Relaxed structures from a DFT study of the aqueous cleavage of the Si-N bond of Si(OH)3-NH2 (a cluster model of silicon nitride) by H3PO4; 1 further explicit water

They can include metastable forms and fragments. Learned potentials proposed many of the starting structures.

The reactants' complex (10 H, 1 N, 8 O, 1 P and 1 Si atoms, singlet), relaxed in B3LYP-D4 in a continuum of water:
21
pbc="F F F"
O -1.37 1.509 -0.693
Si -1.699 -0.03 -1.029
O -3.103 -0.037 -1.84
O -0.557 -0.904 -1.743
N -1.995 -0.827 0.587
O 1.635 -1.252 -0.434
P 1.716 -0.86 1.02
O 0.433 -0.886 1.8
O 2.743 -1.808 1.806
O 2.438 0.561 1.154
O 1.138 2.417 -0.321
H -0.441 1.836 -0.554
H -3.466 -0.862 -2.197
H -2.662 -0.309 1.173
H -1.078 -0.887 1.126
H -2.356 -1.786 0.504
H 0.324 -1.063 -1.259
H 1.131 3.292 0.101
H 3.597 -1.932 1.358
H 1.577 2.553 -1.177
H 1.996 1.273 0.617

The products' complex (10 H, 1 N, 8 O, 1 P and 1 Si atoms, singlet), relaxed in B3LYP-D4 in a continuum of water:
21
pbc="F F F"
O -0.099 -1.536 1.696
Si -1.299 -1.409 0.608
O -2.241 -0.086 0.794
O -2.284 -2.694 0.751
N 0.578 2.405 0.803
O 1.42 -0.122 -1.706
P -0.076 -0.083 -1.763
O -0.608 -0.378 -3.243
O -0.781 1.16 -1.291
O -0.645 -1.325 -0.912
O 2.055 -0.047 0.955
H 0.736 -1.029 1.517
H -2.007 0.628 0.165
H -1.906 -3.562 0.96
H 1.098 3.251 0.548
H 0.015 2.061 -0.014
H 1.24 1.645 1.061
H -0.13 -1.086 -3.707
H 2.015 -0.123 -0.033
H -0.04 2.613 1.595
H 2.958 -0.283 1.216

An intermediate (10 H, 1 N, 8 O, 1 P and 1 Si atoms, singlet), relaxed in B3LYP-D4 in a continuum of water:
21
pbc="F F F"
O 1.484 -1.532 -0.048
Si 1.208 0.095 -0.234
O 1.596 0.849 -1.67
O 0.779 1.004 1.083
N 3.068 0.377 0.283
O -1.094 -2.545 -0.386
P -1.601 -1.196 -0.753
O -2.258 -1.298 -2.199
O -2.77 -0.666 0.161
O -0.519 -0.104 -0.781
O -1.948 1.2 1.816
H 0.696 -2.107 -0.155
H 0.86 0.912 -2.295
H -0.178 1.094 1.271
H 3.321 1.37 0.295
H 3.721 -0.087 -0.356
H 3.26 0.012 1.22
H -2.691 -0.486 -2.517
H -2.5 0.042 0.826
H -2.372 2.063 1.679
H -2.062 1.005 2.76
